Relaxed structures from a DFT study of Ru substituting for Al at the Σ3 (112)[1-10] symmetric tilt grain boundary in CsCl-type NiAl

They can include metastable forms and reference structures, such as a clean host or a free molecule. Learned potentials proposed many of the starting structures, and made any amorphous part.

A periodic cell (Al63Ni64Ru), relaxed in r2SCAN:
128
Lattice="11.455 0 0 0 11.455 0 0 0 11.455" pbc="T T T"
Ni 5.73 0.007 0.009
Ni 8.587 0.007 0.008
Ni 5.731 2.857 0.009
Ni 8.587 2.856 0.008
Ni 0.005 5.733 0.007
Ni 2.856 5.733 0.007
Ni 0.006 8.585 0.007
Ni 2.856 8.585 0.007
Ru 1.431 1.431 1.432
Al 4.217 1.431 1.432
Al 7.159 1.432 1.432
Al 10.102 1.432 1.433
Al 1.431 4.222 1.432
Al 4.306 4.307 1.432
Al 7.159 4.296 1.433
Al 10.012 4.307 1.433
Al 1.431 7.159 1.433
Al 4.296 7.159 1.432
Al 7.159 7.159 1.433
Al 10.021 7.16 1.433
Al 4.305 10.011 1.432
Al 7.159 10.022 1.432
Al 10.012 10.012 1.433
Al 1.431 10.096 1.433
Ni 5.73 0.008 2.857
Ni 8.587 0.007 2.856
Ni 2.908 2.911 2.908
Ni 5.731 2.856 2.857
Ni 8.588 2.856 2.856
Ni 11.409 2.914 2.912
Ni 0.006 5.733 2.858
Ni 2.856 5.733 2.858
Ni 5.733 5.732 2.867
Ni 8.585 5.734 2.867
Ni 0.006 8.586 2.858
Ni 2.857 8.585 2.858
Ni 5.732 8.585 2.867
Ni 8.583 8.585 2.867
Ni 2.909 11.404 2.908
Ni 11.407 11.405 2.91
Al 1.431 1.431 4.216
Al 4.304 1.431 4.305
Al 7.159 1.431 4.297
Al 10.014 1.432 4.305
Al 1.432 4.307 4.306
Al 4.303 4.303 4.304
Al 7.159 4.292 4.293
Al 10.014 4.305 4.305
Al 1.431 7.159 4.298
Al 4.293 7.159 4.294
Al 7.159 7.159 4.304
Al 10.024 7.16 4.294
Al 1.431 10.012 4.306
Al 4.303 10.016 4.305
Al 7.158 10.027 4.294
Al 10.014 10.014 4.304
Ni 0.008 0.008 5.731
Ni 2.855 0.008 5.731
Ni 5.732 -0.001 5.733
Ni 8.585 0 5.734
Ni 0.007 2.856 5.731
Ni 2.855 2.855 5.731
Ni 5.732 2.865 5.734
Ni 8.585 2.864 5.734
Ni 2.864 5.732 5.735
Ni 5.725 5.724 5.726
Ni 8.592 5.725 5.727
Ni 11.452 5.733 5.736
Ni 2.865 8.586 5.734
Ni 5.725 8.593 5.726
Ni 8.591 8.594 5.727
Ni 11.453 8.585 5.735
Al 1.431 1.432 7.16
Al 4.295 1.431 7.16
Al 7.158 1.432 7.16
Al 10.022 1.432 7.16
Al 1.431 4.295 7.16
Al 4.292 4.292 7.16
Al 7.159 4.301 7.16
Al 10.025 4.291 7.16
Al 1.431 7.159 7.16
Al 4.302 7.159 7.16
Al 7.158 7.159 7.16
Al 10.015 7.16 7.16
Al 1.431 10.023 7.16
Al 4.292 10.027 7.16
Al 7.158 10.017 7.16
Al 10.025 10.027 7.16
Ni 0.007 0.008 8.589
Ni 2.855 0.008 8.589
Ni 5.732 -0.001 8.586
Ni 0.007 2.855 8.588
Ni 2.854 2.855 8.59
Ni 5.731 2.864 8.586
Ni 8.585 2.864 8.587
Ni 2.865 5.733 8.585
Ni 5.725 5.725 8.593
Ni 8.592 5.726 8.593
Ni 11.452 5.733 8.585
Ni 2.865 8.586 8.584
Ni 5.725 8.594 8.593
Ni 8.592 8.594 8.593
Ni 11.453 8.586 8.585
Ni 8.585 11.453 8.586
Al 4.304 1.432 10.015
Al 7.159 1.432 10.023
Al 10.013 1.432 10.015
Al 1.431 4.307 10.014
Al 4.303 4.305 10.016
Al 7.159 4.292 10.026
Al 10.013 4.303 10.015
Al 1.431 7.159 10.022
Al 4.293 7.159 10.026
Al 7.158 7.159 10.016
Al 10.024 7.16 10.025
Al 1.431 10.012 10.013
Al 4.303 10.014 10.015
Al 7.158 10.027 10.027
Al 10.014 10.015 10.016
Al 1.431 1.433 10.104
Ni 2.91 2.913 11.411
Ni 11.408 2.915 11.411
Ni 2.908 11.405 11.409
Ni 11.408 11.406 11.41
Ni 5.735 5.733 11.453
Ni 8.585 5.734 11.453
Ni 5.733 8.585 11.453
Ni 8.584 8.586 11.453

A periodic cell (Al87Ni88Ru), relaxed in r2SCAN with the first 24 atoms held:
176
Lattice="8.0999 4.9602 0 -8.0999 4.9602 0 0 0 25.9508" pbc="T T T"
Al -1.013 0.835 0
Ni -5.063 3.319 0
Ni -1.013 3.319 0
Ni 3.037 3.319 0
Al -5.063 5.794 0
Al -1.012 5.795 0
Al 3.037 5.795 0
Ni -1.012 8.279 0
Al -3.038 2.48 1.306
Al 1.012 2.48 1.306
Ni -7.088 4.926 1.26
Ni -3.038 4.926 1.26
Ni 1.012 4.926 1.26
Ni 5.063 4.926 1.26
Al -3.037 7.44 1.306
Al 1.012 7.44 1.306
Al -3.038 2.48 24.645
Al 1.012 2.48 24.645
Al -3.037 7.44 24.645
Al 1.012 7.44 24.645
Ni -7.088 4.926 24.691
Ni -3.038 4.926 24.691
Ni 1.012 4.926 24.691
Ni 5.063 4.926 24.691
Ni -1.013 1.658 2.354
Al -5.063 4.145 2.382
Al -1.013 4.148 2.385
Al 3.038 4.144 2.382
Ni -5.063 6.614 2.353
Ni -1.013 6.619 2.356
Ni 3.037 6.614 2.353
Al -1.012 9.109 2.385
Al 1.011 0.845 3.561
Ni -3.037 3.343 3.581
Ni 1.011 3.342 3.581
Ni 5.064 3.342 3.58
Al -3.036 5.804 3.559
Al 1.01 5.804 3.559
Al 5.063 5.805 3.561
Ni 1.011 8.302 3.58
Al -1.013 2.513 4.726
Al 3.036 2.51 4.72
Ni -5.061 4.995 4.727
Ni -1.013 5 4.738
Ni 3.036 4.995 4.727
Ni 7.087 4.997 4.736
Al -1.013 7.475 4.73
Al 3.039 7.471 4.72
Ni 1.011 1.701 5.886
Al -3.033 4.181 5.91
Al 1.008 4.18 5.91
Al 5.062 4.178 5.904
Ni -3.039 6.663 5.877
Ni 1.014 6.662 5.876
Ni 5.063 6.661 5.886
Al 1.012 9.137 5.904
Al -1.013 0.867 7.067
Ni -5.056 3.341 7.073
Ni -1.012 3.339 7.093
Ni 3.031 3.341 7.074
Al -5.062 5.827 7.054
Al -1.013 5.835 7.069
Al 3.037 5.827 7.055
Ni -1.013 8.315 7.102
Al -3.039 2.536 8.238
Al 1.013 2.536 8.238
Ni -7.091 5.012 8.233
Ni -3.039 5.018 8.249
Ni 1.013 5.019 8.249
Ni 5.066 5.012 8.234
Al -3.037 7.495 8.226
Al 1.011 7.495 8.225
Ni -1.013 1.705 9.383
Al -5.046 4.21 9.391
Al -1.013 4.209 9.408
Al 3.021 4.21 9.392
Ni -5.052 6.665 9.379
Ni -1.012 6.661 9.386
Ni 3.025 6.665 9.379
Al -1.013 9.13 9.484
Ni 4.996 3.419 10.527
Ni 1.079 8.378 10.526
Al 1.022 0.911 10.567
Ni -3.045 3.409 10.588
Ni 1.019 3.407 10.588
Al -2.993 5.916 10.632
Al 0.968 5.914 10.632
Al 5.051 5.872 10.567
Al 3.027 2.548 11.659
Al -1.014 2.605 11.651
Ni -5.064 5.054 11.701
Ni -1.012 5.069 11.74
Ni 3.039 5.053 11.702
Ni 7.086 5.202 11.704
Al 3.047 7.508 11.659
Ru -1.013 7.607 11.838
Al 5.099 4.066 12.913
Al 0.974 9.025 12.912
Ni 1.017 1.621 12.961
Al -3.04 4.096 12.97
Al 1.014 4.096 12.97
Ni -3.149 6.518 13.032
Ni 1.12 6.517 13.032
Ni 5.052 6.582 12.962
Ni 7.088 4.841 14.17
Ni -5.074 4.918 14.209
Ni 3.047 4.917 14.21
Al -1.013 7.304 14.224
Al -1.013 2.351 14.259
Al 3.015 2.408 14.277
Ni -1.013 4.86 14.253
Al 3.058 7.368 14.277
Al 1 0.747 15.336
Ni -3.024 3.237 15.322
Ni 0.997 3.238 15.323
Ni 5.05 3.25 15.314
Al 5.074 5.708 15.335
Ni 1.024 8.211 15.312
Al -3.047 5.71 15.368
Al 1.02 5.71 15.368
Al -5.062 4.074 16.524
Al -1.013 4.056 16.543
Al 3.036 4.074 16.525
Ni -1.013 6.53 16.537
Al -1.012 9.015 16.505
Ni -1.013 1.561 16.553
Ni -5.078 6.54 16.554
Ni 3.052 6.54 16.554
Al -3.031 2.416 17.695
Al 1.005 2.416 17.696
Ni -7.096 4.891 17.692
Ni -3.039 4.888 17.705
Ni 1.014 4.889 17.705
Ni 5.071 4.891 17.692
Al -3.04 7.377 17.688
Al 1.014 7.377 17.687
Ni -5.062 3.243 18.848
Ni 3.037 3.243 18.848
Ni -1.012 8.203 18.843
Al -1.013 0.77 18.879
Ni -1.013 3.25 18.875
Al -5.066 5.731 18.878
Al -1.012 5.734 18.875
Al 3.041 5.731 18.878
Al -3.042 4.102 20.038
Al 1.016 4.102 20.038
Al 5.063 4.1 20.031
Al 1.012 9.06 20.031
Ni 1.009 1.627 20.062
Ni -3.038 6.589 20.057
Ni 1.013 6.59 20.057
Ni 5.065 6.587 20.061
Al -1.013 2.453 21.228
Al 3.038 2.454 21.22
Ni -5.065 4.939 21.209
Ni -1.013 4.938 21.208
Ni 3.039 4.938 21.209
Ni 7.087 4.938 21.209
Al -1.013 7.415 21.217
Al 3.037 7.415 21.22
Al 1.012 0.808 22.388
Ni -3.04 3.305 22.367
Ni 1.015 3.304 22.368
Ni 5.063 3.305 22.365
Al -3.039 5.768 22.387
Al 1.013 5.769 22.386
Al 5.062 5.768 22.388
Ni 1.012 8.265 22.365
Ni -1.013 1.637 23.599
Al -5.063 4.127 23.564
Al -1.013 4.126 23.565
Al 3.038 4.127 23.565
Ni -5.062 6.598 23.597
Ni -1.013 6.596 23.594
Ni 3.037 6.597 23.597
Al -1.013 9.086 23.564

A periodic cell (Al87Ni88Ru), relaxed in r2SCAN with the first 24 atoms held:
176
Lattice="8.0999 4.9602 0 -8.0999 4.9602 0 0 0 25.9508" pbc="T T T"
Al -1.013 0.835 0
Ni -5.063 3.319 0
Ni -1.013 3.319 0
Ni 3.037 3.319 0
Al -5.063 5.794 0
Al -1.012 5.795 0
Al 3.037 5.795 0
Ni -1.012 8.279 0
Al -3.038 2.48 1.306
Al 1.012 2.48 1.306
Ni -7.088 4.926 1.26
Ni -3.038 4.926 1.26
Ni 1.012 4.926 1.26
Ni 5.063 4.926 1.26
Al -3.037 7.44 1.306
Al 1.012 7.44 1.306
Al -3.038 2.48 24.645
Al 1.012 2.48 24.645
Al -3.037 7.44 24.645
Al 1.012 7.44 24.645
Ni -7.088 4.926 24.691
Ni -3.038 4.926 24.691
Ni 1.012 4.926 24.691
Ni 5.063 4.926 24.691
Ni -5.063 6.607 2.35
Ni -1.014 1.646 2.352
Al -5.062 4.137 2.383
Al -1.014 4.136 2.383
Al 3.037 4.137 2.382
Ni -1.012 6.607 2.35
Ni 3.037 6.607 2.352
Al -1.012 9.097 2.383
Al 1.013 0.83 3.56
Ni -3.038 3.323 3.579
Ni 1.01 3.328 3.582
Ni 5.062 3.325 3.578
Al -3.038 5.786 3.555
Al 1.012 5.789 3.561
Al 5.062 5.787 3.562
Ni 1.014 8.288 3.582
Al -1.015 2.484 4.725
Al 3.037 2.485 4.72
Ni -5.062 4.969 4.733
Ni -1.015 4.969 4.734
Ni 3.035 4.969 4.733
Ni 7.089 4.97 4.732
Al -1.013 7.445 4.72
Al 3.039 7.444 4.725
Ni 1.013 1.674 5.882
Al -3.038 4.134 5.904
Al 1.008 4.146 5.91
Al 5.062 4.136 5.906
Ni -3.037 6.619 5.873
Ni 1.012 6.635 5.882
Ni 5.062 6.616 5.892
Al 1.017 9.106 5.91
Al -1.009 0.821 7.061
Ni -5.062 3.292 7.092
Ni -1.015 3.292 7.092
Ni 3.026 3.293 7.079
Al -5.062 5.782 7.063
Al -1.013 5.782 7.063
Al 3.034 5.781 7.062
Ni -1.001 8.253 7.079
Al -3.038 2.466 8.247
Ni -3.038 4.935 8.23
Ni -7.08 4.967 8.244
Ni 1.005 4.967 8.245
Ni 5.062 4.951 8.237
Al -3.038 7.423 8.209
Al 1.01 2.484 8.25
Al 1.015 7.444 8.251
Ni -1.015 1.647 9.39
Al -5.07 4.137 9.413
Al -1.007 4.137 9.413
Al 3.025 4.147 9.401
Ni -5.072 6.607 9.4
Ni -1.003 6.608 9.401
Ni 3.039 6.607 9.391
Al -1.001 9.108 9.401
Ni 5.062 3.319 10.459
Al 1.018 0.838 10.602
Ni -3.039 3.299 10.589
Ni 1.029 3.318 10.629
Al 5.062 5.748 10.63
Al -3.038 5.774 10.564
Al 1.005 5.798 10.604
Ni 0.994 8.278 10.629
Al -1.006 2.488 11.667
Al 3.12 2.523 11.689
Ni -5.06 5 11.707
Ni -1.017 4.999 11.707
Ni 3.022 5.018 11.728
Ni 7.102 5.019 11.729
Al 3.029 7.448 11.667
Al -1.098 7.483 11.691
Ni 1.048 1.671 12.975
Ru 5.062 3.98 12.979
Al -3.039 4.06 12.975
Al 0.999 4.148 12.975
Ni -3.039 6.42 12.97
Ni 0.972 6.631 12.975
Ni 5.06 6.575 12.975
Al 1.023 9.108 12.975
Ni -5.061 5.009 14.24
Ni -1.018 5.009 14.24
Ni 3.018 5.03 14.217
Ni 7.104 5.03 14.218
Al -1.007 2.497 14.285
Al 3.123 2.533 14.26
Al -1.1 7.493 14.26
Al 3.029 7.457 14.284
Al 1.019 0.844 15.348
Ni 1.03 3.324 15.323
Al 1.004 5.804 15.347
Al 5.061 5.752 15.319
Ni 0.993 8.284 15.322
Ni -3.039 3.305 15.362
Al -3.039 5.78 15.384
Ni 5.062 3.323 15.5
Al -5.07 4.144 16.536
Al -1.007 4.144 16.536
Al 3.024 4.155 16.548
Ni -5.073 6.614 16.549
Ni -1.004 6.614 16.549
Al -1 9.115 16.549
Ni -1.016 1.653 16.559
Ni 3.038 6.613 16.558
Al -3.038 2.471 17.703
Al 1.009 2.489 17.7
Ni -3.038 4.94 17.721
Ni -7.079 4.972 17.707
Ni 1.004 4.972 17.706
Ni 5.062 4.956 17.714
Al -3.038 7.426 17.744
Al 1.014 7.45 17.7
Al -1.009 0.826 18.889
Ni -5.061 3.297 18.858
Ni -1.014 3.296 18.858
Ni 3.025 3.299 18.872
Al -5.062 5.787 18.887
Al -1.014 5.787 18.887
Al 3.033 5.786 18.889
Ni -1.001 8.258 18.872
Al -3.038 4.137 20.046
Al 1.007 4.149 20.04
Al 5.062 4.139 20.045
Al 1.017 9.109 20.041
Ni 1.013 1.678 20.068
Ni -3.038 6.621 20.079
Ni 1.011 6.638 20.068
Ni 5.062 6.619 20.058
Al -1.015 2.486 21.226
Al 3.037 2.487 21.231
Ni -5.061 4.971 21.216
Ni -1.015 4.971 21.216
Ni 3.035 4.972 21.217
Ni 7.089 4.972 21.217
Al -1.012 7.447 21.23
Al 3.039 7.447 21.225
Al 1.012 0.831 22.39
Ni -3.038 3.324 22.372
Ni 1.01 3.329 22.369
Ni 5.062 3.325 22.372
Al -3.038 5.787 22.396
Al 1.011 5.791 22.39
Al 5.062 5.788 22.389
Ni 1.014 8.289 22.369
Ni -1.014 1.647 23.598
Al -5.063 4.138 23.567
Al -1.014 4.137 23.567
Al 3.037 4.138 23.568
Ni -5.063 6.608 23.601
Ni -1.012 6.607 23.601
Ni 3.038 6.608 23.598
Al -1.012 9.098 23.567

A periodic cell (Al87Ni88Ru), relaxed in r2SCAN with the first 24 atoms held:
176
Lattice="8.0999 4.9602 0 -8.0999 4.9602 0 0 0 25.9508" pbc="T T T"
Al -1.013 0.835 0
Ni -5.063 3.319 0
Ni -1.013 3.319 0
Ni 3.037 3.319 0
Al -5.063 5.794 0
Al -1.012 5.795 0
Al 3.037 5.795 0
Ni -1.012 8.279 0
Al -3.038 2.48 1.306
Al 1.012 2.48 1.306
Ni -7.088 4.926 1.26
Ni -3.038 4.926 1.26
Ni 1.012 4.926 1.26
Ni 5.063 4.926 1.26
Al -3.037 7.44 1.306
Al 1.012 7.44 1.306
Al -3.038 2.48 24.645
Al 1.012 2.48 24.645
Al -3.037 7.44 24.645
Al 1.012 7.44 24.645
Ni -7.088 4.926 24.691
Ni -3.038 4.926 24.691
Ni 1.012 4.926 24.691
Ni 5.063 4.926 24.691
Ni -1.013 1.646 2.356
Al -5.061 4.141 2.382
Al -1.013 4.136 2.378
Al 3.036 4.141 2.383
Ni -5.063 6.61 2.353
Ni -1.013 6.605 2.353
Ni 3.038 6.611 2.353
Al -1.013 9.1 2.387
Al 1.011 0.834 3.562
Ni -3.035 3.329 3.581
Ni 1.01 3.328 3.582
Ni 5.056 3.332 3.575
Al -3.036 5.796 3.56
Al 1.011 5.796 3.56
Al 5.062 5.794 3.562
Ni 1.019 8.292 3.575
Al -1.013 2.486 4.728
Al 3.033 2.499 4.725
Ni -5.054 4.988 4.726
Ni -1.013 4.964 4.724
Ni 3.028 4.988 4.727
Ni 7.087 4.983 4.745
Al -1.013 7.45 4.711
Al 3.041 7.46 4.725
Ni 1.005 1.684 5.89
Al -3.04 4.156 5.905
Al 1.014 4.156 5.905
Al 5.055 4.158 5.899
Ni -3.046 6.647 5.887
Ni 1.02 6.647 5.886
Ni 5.069 6.644 5.891
Al 1.019 9.118 5.898
Al -1.013 5.785 7.04
Ni -1.012 8.238 7.025
Al -1.014 0.797 7.127
Ni -5.067 3.32 7.091
Ni -1.013 3.298 7.075
Ni 3.041 3.32 7.092
Al -5.048 5.814 7.056
Al 3.022 5.814 7.057
Al -3.044 2.516 8.245
Al 1.017 2.515 8.245
Ni -7.03 5.011 8.203
Ni -3.038 4.995 8.227
Ni 1.012 4.993 8.227
Ni 5.002 5.013 8.205
Al -2.992 7.513 8.287
Al 0.967 7.511 8.286
Ni -1.013 1.749 9.409
Al -5.047 4.16 9.412
Al -1.013 4.163 9.417
Al 3.022 4.16 9.412
Ni -1.012 6.545 9.357
Ni -5.059 6.625 9.39
Ni 3.032 6.625 9.39
Ru -1.013 9.125 9.426
Al 0.967 0.796 10.559
Ni -3.037 3.324 10.622
Ni 1.011 3.321 10.622
Al -3.042 5.798 10.591
Al 1.017 5.796 10.591
Al 5.106 5.759 10.559
Ni 4.973 3.311 10.668
Ni 1.102 8.268 10.665
Al -1.012 7.54 11.568
Al -1.014 2.548 11.687
Al 3.004 2.476 11.678
Ni -5.067 5.003 11.716
Ni 3.042 5.003 11.717
Ni -1.013 5.071 11.739
Al 3.07 7.436 11.678
Ni 7.085 5.079 11.804
Ni 1.017 1.647 12.972
Al -3.037 4.134 12.98
Al 1.01 4.134 12.98
Al 5.057 4.132 12.992
Ni -3.05 6.608 12.964
Ni 1.02 6.607 12.964
Ni 5.053 6.607 12.973
Al 1.016 9.092 12.99
Ni -5.063 5 14.233
Ni -1.014 4.954 14.248
Ni 3.035 5 14.234
Al -1.014 7.409 14.233
Al -1.014 2.445 14.288
Al 3.034 2.481 14.286
Ni 7.087 4.962 14.279
Al 3.038 7.441 14.286
Ni -3.036 3.307 15.332
Ni 1.009 3.307 15.332
Ni 5.07 3.299 15.329
Ni 1.004 8.259 15.327
Al 1.015 0.816 15.366
Al -3.035 5.777 15.353
Al 1.008 5.777 15.353
Al 5.059 5.777 15.366
Al -5.065 4.127 16.534
Al -1.013 4.115 16.542
Al 3.039 4.127 16.535
Ni -1.014 6.582 16.547
Al -1.013 9.069 16.547
Ni -1.013 1.611 16.567
Ni -5.059 6.592 16.557
Ni 3.032 6.592 16.556
Al -3.04 2.464 17.703
Al 1.014 2.464 17.703
Ni -7.088 4.938 17.715
Ni -3.038 4.94 17.705
Ni 1.013 4.94 17.705
Ni 5.063 4.938 17.715
Al -3.036 7.424 17.702
Al 1.009 7.423 17.702
Al -1.013 0.809 18.892
Ni -5.066 3.286 18.856
Ni -1.013 3.28 18.858
Ni 3.04 3.286 18.856
Al -5.062 5.773 18.885
Al -1.013 5.77 18.883
Al 3.036 5.773 18.885
Ni -1.013 8.241 18.865
Al -3.039 4.135 20.038
Al 1.012 4.135 20.038
Al 5.061 4.134 20.043
Al 1.012 9.094 20.043
Ni 1.012 1.663 20.072
Ni -3.036 6.623 20.069
Ni 1.009 6.622 20.069
Ni 5.061 6.623 20.071
Al -1.013 2.48 21.227
Al 3.038 2.481 21.225
Ni -5.062 4.966 21.215
Ni -1.013 4.963 21.214
Ni 3.036 4.965 21.215
Ni 7.087 4.964 21.219
Al -1.013 7.439 21.228
Al 3.036 7.441 21.224
Al 1.013 0.823 22.391
Ni -3.039 3.32 22.368
Ni 1.013 3.32 22.368
Ni 5.063 3.32 22.371
Al -3.038 5.783 22.39
Al 1.011 5.783 22.39
Al 5.061 5.784 22.391
Ni 1.012 8.28 22.37
Ni -1.013 1.643 23.598
Al -5.063 4.135 23.567
Al -1.013 4.134 23.566
Al 3.037 4.134 23.567
Ni -5.062 6.604 23.596
Ni -1.013 6.603 23.599
Ni 3.037 6.604 23.596
Al -1.013 9.094 23.568

A periodic cell (Al87Ni88Ru), relaxed in r2SCAN with the first 24 atoms held:
176
Lattice="8.0999 4.9602 0 -8.0999 4.9602 0 0 0 25.9508" pbc="T T T"
Al -1.013 0.835 0
Ni -5.063 3.319 0
Ni -1.013 3.319 0
Ni 3.037 3.319 0
Al -5.063 5.794 0
Al -1.012 5.795 0
Al 3.037 5.795 0
Ni -1.012 8.279 0
Al -3.038 2.48 1.306
Al 1.012 2.48 1.306
Ni -7.088 4.926 1.26
Ni -3.038 4.926 1.26
Ni 1.012 4.926 1.26
Ni 5.063 4.926 1.26
Al -3.037 7.44 1.306
Al 1.012 7.44 1.306
Al -3.038 2.48 24.645
Al 1.012 2.48 24.645
Al -3.037 7.44 24.645
Al 1.012 7.44 24.645
Ni -7.088 4.926 24.691
Ni -3.038 4.926 24.691
Ni 1.012 4.926 24.691
Ni 5.063 4.926 24.691
Ni -1.014 1.64 2.352
Al -5.062 4.13 2.382
Al -1.013 4.129 2.382
Al 3.038 4.13 2.385
Ni -5.062 6.6 2.354
Ni -1.013 6.6 2.355
Ni 3.038 6.601 2.352
Al -1.013 9.09 2.385
Al 1.008 0.816 3.561
Ni -3.037 3.318 3.582
Ni 1.014 3.313 3.581
Ni 5.062 3.312 3.587
Al -3.038 5.779 3.571
Al 1.016 5.776 3.56
Al 5.062 5.776 3.561
Ni 1.011 8.273 3.58
Al -1.016 2.468 4.726
Al 3.039 2.466 4.729
Ni -1.007 4.95 4.729
Ni 3.041 4.947 4.742
Ni 7.083 4.947 4.742
Ni -5.069 4.95 4.73
Al -1.014 7.426 4.729
Al 3.041 7.429 4.726
Ni 1.004 1.649 5.876
Al -3.038 4.121 5.914
Al 1.016 4.118 5.911
Al 5.062 4.114 5.922
Ni -3.038 6.618 5.913
Ni 1.02 6.61 5.875
Ni 5.062 6.597 5.888
Al 1.008 9.078 5.91
Al -1.014 0.792 7.065
Ni -5.07 3.266 7.096
Ni -1.006 3.267 7.096
Ni 3.045 3.266 7.1
Al -5.069 5.752 7.053
Al -1.007 5.752 7.052
Al 3.038 5.752 7.065
Ni -1.021 8.226 7.099
Al -3.038 2.442 8.241
Al 0.996 2.452 8.246
Ni -7.091 4.916 8.243
Ni -3.037 4.921 8.232
Ni 1.015 4.916 8.244
Al 1.028 7.413 8.246
Ni 5.062 4.905 8.251
Al -3.039 7.367 8.349
Ni -5.147 6.566 9.35
Ni -0.931 6.564 9.349
Ni -1.015 1.608 9.384
Al -5.029 4.124 9.436
Al -1.047 4.122 9.436
Al 3.033 4.1 9.42
Ni 3.038 6.57 9.385
Al -1.009 9.059 9.419
Al 0.992 0.776 10.594
Ni -3.038 3.228 10.627
Ni 1.036 3.26 10.639
Al 1.033 5.737 10.594
Al 5.062 5.777 10.601
Ni 0.988 8.22 10.64
Ni 5.062 3.401 10.654
Ru -3.038 5.777 10.655
Al 3.108 2.362 11.644
Al -1.085 7.32 11.644
Al -0.999 2.411 11.674
Ni -5.141 4.881 11.729
Ni -0.931 4.879 11.726
Ni 3.04 4.929 11.727
Ni 7.085 4.927 11.727
Al 3.023 7.372 11.674
Al -3.037 4.193 12.912
Ni 1.018 1.629 12.974
Al 1.031 4.112 12.991
Al 5.062 4.174 12.999
Ni 1.003 6.589 12.974
Ni 5.06 6.644 12.993
Al 0.993 9.073 12.991
Ni -3.041 6.679 13.095
Ni -5.051 5.058 14.23
Ni -1.026 5.059 14.229
Ni 3.032 5.059 14.241
Ni 7.09 5.059 14.24
Al -1.008 2.545 14.279
Al 3.022 2.549 14.283
Al -0.999 7.509 14.283
Al 3.032 7.505 14.279
Ni -3.038 3.388 15.302
Ni 5.062 3.363 15.328
Al 1.016 0.861 15.365
Ni 1.014 3.349 15.357
Al -3.038 5.838 15.391
Al 1.007 5.821 15.366
Al 5.062 5.844 15.365
Ni 1.01 8.309 15.357
Al -5.06 4.179 16.539
Al -1.017 4.179 16.538
Al 3.038 4.179 16.544
Al -1.014 9.139 16.544
Ni -1.01 1.683 16.554
Ni -5.073 6.642 16.565
Ni -1.004 6.643 16.564
Ni 3.033 6.643 16.555
Al -3.038 2.519 17.694
Al 1.009 2.512 17.713
Ni -7.084 4.988 17.72
Ni -3.038 4.997 17.72
Ni 1.008 4.987 17.719
Ni 5.062 4.993 17.706
Al -3.038 7.479 17.707
Al 1.014 7.472 17.712
Al -1.015 0.854 18.886
Ni -5.06 3.324 18.862
Ni -1.016 3.325 18.862
Ni 3.035 3.328 18.867
Al -5.062 5.813 18.892
Al -1.014 5.813 18.892
Al 3.038 5.814 18.886
Ni -1.01 8.289 18.867
Al -3.038 4.168 20.044
Al 1.01 4.166 20.045
Al 5.062 4.169 20.039
Al 1.014 9.126 20.045
Ni 1.011 1.692 20.071
Ni -3.038 6.656 20.072
Ni 1.012 6.652 20.07
Ni 5.062 6.658 20.069
Al -1.014 2.504 21.227
Al 3.036 2.504 21.228
Ni -5.064 4.988 21.221
Ni -1.013 4.988 21.221
Ni 3.037 4.988 21.216
Ni 7.086 4.989 21.216
Al -1.012 7.464 21.228
Al 3.037 7.464 21.227
Al 1.012 0.837 22.392
Ni -3.038 3.336 22.37
Ni 1.011 3.334 22.37
Ni 5.063 3.335 22.368
Al -3.038 5.799 22.392
Al 1.013 5.798 22.391
Al 5.062 5.799 22.39
Ni 1.014 8.294 22.37
Ni -1.013 1.651 23.596
Al -5.063 4.142 23.569
Al -1.013 4.143 23.569
Al 3.037 4.143 23.567
Ni -5.063 6.612 23.596
Ni -1.012 6.612 23.596
Ni 3.037 6.61 23.596
Al -1.013 9.103 23.567
